Relaxed surfaces of FeCo5 (Cmmm)

Miller indices refer to the conventional cell with roughly a = 4.0 Å, b = 12.0 Å, c = 2.8 Å. A slab's termination, or an adsorbate's site, needn't be the most stable one. Unless it was free, the lattice is the bulk crystal's, which may come from another functional.

A (131) slab (30 Co and 6 Fe atoms, net moment 74.8 μB), relaxed in r2SCAN with the first 12 atoms held:
36
Lattice="4.8681 0 0 0.0032 6.8862 0 0 0 24.0864" pbc="T T F"
Co 1.618 1.145 11.048
Co 2.431 3.443 11.049
Fe 4.865 3.443 11.049
Co 0.809 5.732 11.046
Co 4.053 1.153 11.052
Co 3.243 5.74 11.05
Co 2.428 0.005 13.04
Co 0.806 2.295 13.037
Fe 3.24 2.295 13.037
Co 1.618 4.592 13.038
Co 4.053 4.584 13.034
Co 4.865 6.884 13.036
Fe 3.24 5.741 7.032
Co 1.627 1.123 7.143
Co 2.439 3.429 7.119
Co 0.014 3.469 7.128
Co 0.811 5.737 7.12
Co 4.062 1.163 7.151
Co 0.006 0 9.05
Co 3.241 2.291 9.049
Fe 1.615 4.584 9.033
Co 4.042 4.6 9.048
Co 2.449 6.868 9.044
Co 0.807 2.296 9.067
Co 4.063 1.137 15.039
Co 2.43 3.442 15.019
Co 4.864 3.446 15.038
Co 3.231 5.738 15.037
Co 0.792 5.756 15.043
Fe 1.622 1.153 15.054
Co 1.61 4.614 16.943
Co 4.043 4.574 16.935
Co 2.425 0 16.966
Co 0.798 2.308 16.968
Co 3.223 2.268 16.958
Fe 4.868 6.883 17.055

A (010) slab (10 Co and 2 Fe atoms, net moment 25 μB), relaxed in r2SCAN with the first 4 atoms held:
12
Lattice="2.8124 0 0 0 3.9735 0 0 0 24.0833" pbc="T T F"
Co 0 0 11.05
Co 1.406 1.987 11.041
Co 1.406 0 13.042
Co 0 1.987 13.033
Co 0 0 7.145
Co 1.406 1.987 7.078
Fe 0 1.987 9.011
Co 1.406 0 9.069
Co 1.406 1.987 15.015
Fe 0 0 15.072
Co 0 1.987 16.938
Co 1.406 0 17.005

A (100) slab (30 Co and 6 Fe atoms, net moment 75 μB), relaxed in r2SCAN with the first 12 atoms held:
36
Lattice="2.8124 0 0 0 11.9269 0 0 0 24.0737" pbc="T T F"
Co 1.406 0 11.043
Co 0 1.99 11.043
Co 1.406 3.982 11.043
Fe 0 5.963 11.043
Co 1.406 7.945 11.043
Co 0 9.937 11.043
Fe 0 0 13.03
Co 1.406 1.981 13.03
Co 0 3.973 13.03
Co 1.406 5.963 13.03
Co 0 7.953 13.03
Co 1.406 9.946 13.03
Fe 0 5.963 6.973
Co 1.406 0 7.061
Co 0 2.002 7.145
Co 0 9.925 7.145
Co 1.406 3.984 7.164
Co 1.406 7.943 7.164
Fe 0 0 8.99
Co 1.406 5.963 9.01
Co 1.406 1.985 9.071
Co 0 3.978 9.05
Co 0 7.949 9.05
Co 1.406 9.942 9.071
Co 0 1.986 15.024
Co 1.406 3.979 15.002
Co 1.406 7.948 15.002
Co 0 9.941 15.024
Co 1.406 0 15.064
Fe 0 5.963 15.084
Co 1.406 1.979 16.91
Co 0 3.961 16.928
Co 0 7.966 16.928
Co 1.406 9.948 16.91
Co 1.406 5.963 17.012
Fe 0 0 17.1

A (121) slab (50 Co and 10 Fe atoms, net moment 124.6 μB), relaxed in r2SCAN with the first 24 atoms held:
60
Lattice="4.8681 0 0 -1.6185 12.78 0 0 0 24.4993" pbc="T T F"
Co 0.809 6.59 10.284
Co 3.243 6.598 10.287
Fe -0.003 4.328 10.643
Co 2.431 4.328 10.643
Co 1.618 2.059 10.999
Co 4.053 2.067 11.002
Co -0.812 12.567 11.355
Co 1.622 12.575 11.358
Co 0.809 10.306 11.714
Fe 3.243 10.306 11.714
Co -0.003 8.037 12.07
Co 2.431 8.045 12.073
Co 1.618 5.773 12.429
Co 4.053 5.765 12.426
Co 0.806 3.504 12.785
Fe 3.24 3.504 12.785
Co -0.006 1.234 13.142
Co 2.428 1.242 13.145
Co 2.431 11.743 13.497
Co -0.003 11.751 13.5
Co -0.816 9.481 13.856
Fe 1.618 9.481 13.856
Co 0.806 7.22 14.216
Co 3.24 7.212 14.213
Co 1.679 1.388 7.231
Co 4.112 1.438 7.216
Fe 1.659 11.96 7.432
Co -0.766 11.957 7.491
Co 0.827 9.68 7.835
Co 3.276 9.719 7.847
Co 0.006 7.404 8.226
Co 2.445 7.447 8.226
Fe 1.61 5.145 8.461
Co 4.039 5.158 8.573
Co 0.792 2.916 8.844
Co 3.213 2.926 8.793
Co 0.037 0.619 9.226
Co 2.479 0.604 9.24
Fe 0.011 11.113 9.556
Co 2.439 11.133 9.572
Co -0.812 8.867 9.94
Co 1.623 8.862 9.915
Co -0.007 4.947 14.585
Co 2.427 4.943 14.56
Fe 1.604 2.697 14.944
Co 4.044 2.677 14.928
Co 0.755 0.426 15.26
Co 3.197 0.41 15.274
Co 0.824 10.894 15.656
Co 3.271 10.884 15.706
Co 2.445 8.651 15.926
Fe 0.005 8.665 16.038
Co 1.609 6.406 16.273
Co 4.038 6.363 16.273
Co 0.788 4.13 16.664
Co 3.207 4.091 16.652
Co 2.381 1.853 17.008
Fe -0.044 1.849 17.068
Co -0.064 12.422 17.268
Co 2.371 12.371 17.283

A (151) slab (35 Co and 7 Fe atoms, net moment 87.5 μB), relaxed in r2SCAN with the first 14 atoms held:
42
Lattice="4.8681 0 0 1.628 8.2764 0 0 0 25.17" pbc="T T F"
Co 2.431 1.909 10.931
Fe 4.865 1.909 10.931
Co 3.243 4.139 11.484
Co 5.677 4.133 11.478
Co 1.622 6.364 12.032
Co 4.056 6.37 12.038
Co 0.806 0.317 12.585
Fe 3.24 0.317 12.585
Co 1.618 2.547 13.138
Co 4.053 2.541 13.132
Co 2.431 4.778 13.692
Co 4.865 4.772 13.686
Fe 3.243 7.002 14.239
Co 5.677 7.002 14.239
Co 2.397 2.889 7.178
Co 4.828 2.94 7.226
Fe 3.199 5.109 7.612
Co 5.647 5.104 7.697
Co 1.628 7.301 8.232
Co 4.065 7.327 8.254
Co 0.824 1.245 8.677
Co 3.268 1.269 8.661
Fe 1.594 3.497 9.265
Co 4.018 3.515 9.302
Co 2.429 5.729 9.815
Co 4.862 5.746 9.837
Co 3.248 7.956 10.375
Co 5.684 7.973 10.379
Co 2.424 0.938 14.791
Co 4.86 0.955 14.795
Co 3.246 3.165 15.333
Co 0.811 3.183 15.355
Fe 1.646 5.414 15.905
Co 4.09 5.396 15.868
Co 4.841 7.642 16.509
Co 2.416 7.666 16.493
Co 1.612 1.61 16.938
Co 4.043 1.584 16.916
Co 2.461 3.807 17.473
Fe 4.909 3.802 17.558
Co 3.28 5.971 17.944
Co 5.711 6.022 17.992

A (331) slab (45 Co and 9 Fe atoms, net moment 113.2 μB), relaxed in r2SCAN with the first 18 atoms held:
54
Lattice="6.2857 0 0 1.2559 9.2411 0 0 0 23.322" pbc="T T F"
Fe 5.03 1.03 10.514
Co 3.15 2.569 10.516
Co 1.26 4.11 10.514
Co 5.658 5.651 10.514
Co 3.77 7.191 10.513
Co 1.88 8.732 10.512
Co 2.514 0.518 11.66
Co 0.624 2.058 11.659
Fe 5.03 3.598 11.661
Co 3.15 5.137 11.663
Co 1.26 6.678 11.662
Co 5.658 8.218 11.661
Co 0.004 0.004 12.809
Co 4.402 1.545 12.808
Co 2.514 3.085 12.808
Co 6.909 4.626 12.806
Fe 5.03 6.165 12.808
Co 3.15 7.705 12.81
Fe 6.244 2.638 7.099
Co 1.845 1.04 7.245
Co 4.307 4.123 7.227
Co 2.461 5.679 7.232
Co 6.912 7.265 7.158
Co 4.987 8.749 7.231
Fe 6.3 5.141 8.122
Co 5.662 0.543 8.179
Co 3.777 2.042 8.154
Co 1.873 3.577 8.185
Co 4.398 6.664 8.18
Co 2.509 8.209 8.178
Co 5.656 3.095 9.348
Fe 6.273 7.716 9.345
Co 3.132 0.016 9.401
Co 1.245 1.559 9.386
Co 3.761 4.632 9.392
Co 1.862 6.176 9.392
Co 1.912 1.019 13.93
Co 6.299 2.564 13.93
Co 2.528 5.637 13.936
Co 6.927 7.179 13.921
Co 4.404 4.1 13.974
Fe 5.042 8.721 13.977
Co 5.661 0.531 15.142
Co 1.901 3.619 15.137
Co 4.397 6.652 15.143
Co 2.521 8.228 15.144
Fe 3.76 2.054 15.2
Co 6.282 5.153 15.168
Co 1.313 1.516 16.091
Co 5.752 3.072 16.095
Co 1.929 6.155 16.077
Co 6.328 7.687 16.092
Fe 3.816 4.557 16.224
Co 4.403 9.172 16.164

A (191) slab (45 Co and 9 Fe atoms, net moment 113.4 μB), relaxed in r2SCAN with the first 18 atoms held:
54
Lattice="4.8681 0 0 0.0095 11.9279 0 0 0 23.3329" pbc="T T F"
Co 2.431 -0.001 10.519
Fe 4.865 -0.001 10.519
Co 2.434 3.972 10.513
Co 4.868 3.976 10.521
Co 2.437 7.955 10.524
Co 4.871 7.95 10.517
Co 0.809 1.984 11.661
Co 3.243 1.988 11.668
Co 0.812 5.966 11.672
Co 3.246 5.962 11.665
Co 0.816 9.939 11.666
Fe 3.25 9.939 11.666
Co 1.618 0 12.816
Co 1.622 3.974 12.812
Co 4.056 3.978 12.82
Fe 1.625 7.951 12.814
Co 4.059 7.951 12.814
Co 4.062 11.924 12.808
Fe 4.778 5.982 7.122
Co 2.374 1.943 7.161
Co 2.405 9.935 7.198
Co 4.835 9.919 7.219
Co 4.814 1.992 7.251
Co 2.358 6.019 7.258
Fe 3.25 3.969 8.138
Co 3.26 11.917 8.148
Co 0.816 4 8.179
Co 0.806 7.943 8.198
Co 3.258 7.972 8.168
Co 0.818 11.915 8.191
Fe 1.611 1.996 9.348
Co 4.031 1.985 9.404
Co 1.602 5.957 9.409
Co 4.046 5.956 9.354
Co 1.616 9.931 9.373
Co 4.046 9.949 9.405
Co 0.02 1.993 13.924
Co 2.459 5.966 13.929
Co 2.453 9.929 13.928
Co 2.444 1.994 13.979
Fe 0.011 5.954 13.985
Co 0.015 9.947 13.959
Co 0.816 0.008 15.135
Co 0.813 7.963 15.142
Co 0.806 3.95 15.154
Fe 3.239 3.982 15.195
Co 3.239 7.961 15.185
Co 3.241 11.906 15.165
Co 4.132 1.931 16.075
Co 1.676 5.958 16.082
Co 4.095 9.943 16.135
Co 1.664 9.96 16.114
Fe 1.711 1.968 16.211
Co 4.116 6.007 16.172

A (111) slab (25 Co and 5 Fe atoms, net moment 62.5 μB), relaxed in r2SCAN with the first 10 atoms held:
30
Lattice="4.8681 0 0 -1.6216 6.0729 0 0 0 24.6621" pbc="T T F"
Co 1.618 3.034 10.828
Co 4.053 3.043 10.829
Co 0.806 0.861 11.578
Co 3.24 0.869 11.58
Co 0.806 4.771 12.331
Fe 3.24 4.771 12.331
Co -0.006 2.6 13.082
Co 2.428 2.609 13.084
Co 1.615 0.436 13.834
Co 4.049 0.427 13.833
Co 1.679 1.691 7.237
Co 4.108 1.743 7.213
Fe 1.647 5.629 7.814
Co -0.794 5.643 7.899
Co 0.798 3.485 8.547
Co 3.221 3.488 8.501
Co 0.034 1.299 9.34
Co 2.477 1.285 9.354
Fe -0.003 5.19 10.076
Co 2.427 5.192 10.07
Co -0.815 4.35 14.592
Fe 1.615 4.352 14.586
Co 0.757 2.185 15.308
Co 3.199 2.17 15.322
Co 0.814 6.057 16.115
Co -1.609 6.055 16.161
Fe -0.035 3.913 16.848
Co 2.406 3.9 16.763
Co 3.993 1.727 17.449
Co 1.555 1.779 17.425

A (130) slab (20 Co and 4 Fe atoms, net moment 50.4 μB), relaxed in r2SCAN with the first 12 atoms held:
24
Lattice="2.8124 0 0 0 8.4313 0 0 0 23.9826" pbc="T T F"
Co 0 2.806 9.883
Fe 0 5.618 9.882
Co 0 8.43 9.88
Co 1.406 1.397 11.292
Co 1.406 4.216 11.283
Co 1.406 7.022 11.287
Co 0 2.807 12.691
Co 0 5.615 12.694
Fe 0 8.427 12.692
Co 1.406 1.4 14.098
Co 1.406 4.206 14.102
Co 1.406 7.025 14.093
Co 0 0.028 7.139
Fe 0 2.762 7.111
Co 0 5.628 7.147
Co 1.406 1.41 8.435
Co 1.406 4.206 8.417
Co 1.406 7.03 8.414
Co 0 0 15.572
Fe 0 2.807 15.563
Co 0 5.6 15.569
Co 1.406 1.417 16.841
Co 1.406 4.193 16.848
Co 1.406 7.013 16.807

A (031) slab (45 Co and 9 Fe atoms, net moment 113.3 μB), relaxed in r2SCAN with the first 18 atoms held:
54
Lattice="3.9735 0 0 0 14.6095 0 0 0 23.3315" pbc="T T F"
Co 1.987 0.815 10.522
Fe 1.987 3.244 10.518
Co 1.987 5.674 10.514
Co 1.987 8.112 10.517
Co 1.987 10.549 10.518
Co 1.987 12.986 10.519
Co 0 2.432 11.666
Co 0 4.869 11.667
Co 0 7.307 11.67
Fe 0 9.737 11.666
Co 0 12.166 11.662
Co 0 14.605 11.665
Fe 1.987 1.62 12.814
Co 1.987 4.05 12.81
Co 1.987 6.488 12.813
Co 1.987 8.925 12.814
Co 1.987 11.361 12.815
Co 1.987 13.8 12.818
Fe 0 13.059 7.122
Co 0 0.894 7.227
Co 0 3.322 7.231
Co 0 5.73 7.165
Co 0 8.136 7.223
Co 0 10.58 7.225
Co 1.987 14.598 8.146
Co 1.987 2.425 8.202
Fe 1.987 4.859 8.158
Co 1.987 7.315 8.186
Co 1.987 9.743 8.163
Co 1.987 12.174 8.176
Co 0 1.627 9.392
Co 0 4.076 9.398
Co 0 6.503 9.364
Co 0 8.955 9.397
Fe 0 11.378 9.377
Co 0 13.788 9.353
Co 0 0.788 13.933
Co 0 3.237 13.94
Co 0 10.519 13.935
Co 0 5.686 13.979
Fe 0 8.096 13.955
Co 0 12.97 13.967
Co 1.987 2.439 15.13
Co 1.987 12.159 15.146
Fe 1.987 0.005 15.173
Co 1.987 4.875 15.186
Co 1.987 7.3 15.155
Co 1.987 9.731 15.169
Co 0 1.542 16.1
Co 0 3.97 16.105
Co 0 8.893 16.106
Co 0 11.337 16.108
Fe 0 6.414 16.209
Co 0 13.744 16.167

A (171) slab (40 Co and 8 Fe atoms, net moment 100.1 μB), relaxed in r2SCAN with the first 19 atoms held:
48
Lattice="4.8681 0 0 -1.6153 10.0058 0 0 0 24.6309" pbc="T T F"
Co 0 4.74 10.266
Co 2.434 4.735 10.259
Fe -0.003 0.789 10.72
Co 2.431 0.789 10.72
Co 0.812 6.849 11.181
Co 3.246 6.844 11.174
Co 0.809 2.892 11.627
Co 3.243 2.897 11.634
Co -0.809 8.952 12.088
Fe 1.625 8.952 12.088
Co 1.622 5.001 12.543
Co 4.056 5.006 12.55
Co 4.053 1.048 12.995
Co 1.618 1.054 13.002
Fe 0 7.108 13.456
Co 2.434 7.108 13.456
Co -0.003 3.157 13.911
Co 2.431 3.163 13.918
Co 0.812 9.211 14.363
Co -0.06 2.408 7.245
Co 2.38 2.364 7.182
Co 0.775 8.426 7.661
Co 3.209 8.403 7.684
Fe 3.203 4.488 7.974
Co 0.788 4.469 8.052
Co 0.793 0.509 8.415
Co 3.237 0.508 8.372
Co 1.641 6.564 8.816
Co -0.796 6.561 8.872
Fe 1.587 2.633 9.338
Co 4.007 2.632 9.383
Co -0.014 8.678 9.815
Co 2.413 8.695 9.843
Co 3.251 9.215 14.369
Co 0.83 5.263 14.792
Fe 3.252 5.261 14.847
Co 3.269 1.324 15.242
Co 0.83 1.329 15.299
Co -0.831 7.388 15.775
Co 1.596 7.377 15.804
Co 4.05 3.404 16.234
Fe 1.616 3.444 16.279
Co 0.017 9.486 16.59
Co 2.454 9.497 16.561
Co 0.037 5.498 16.933
Co 2.478 5.561 17.015
Co 2.513 1.503 17.375
Fe 0.086 1.561 17.509
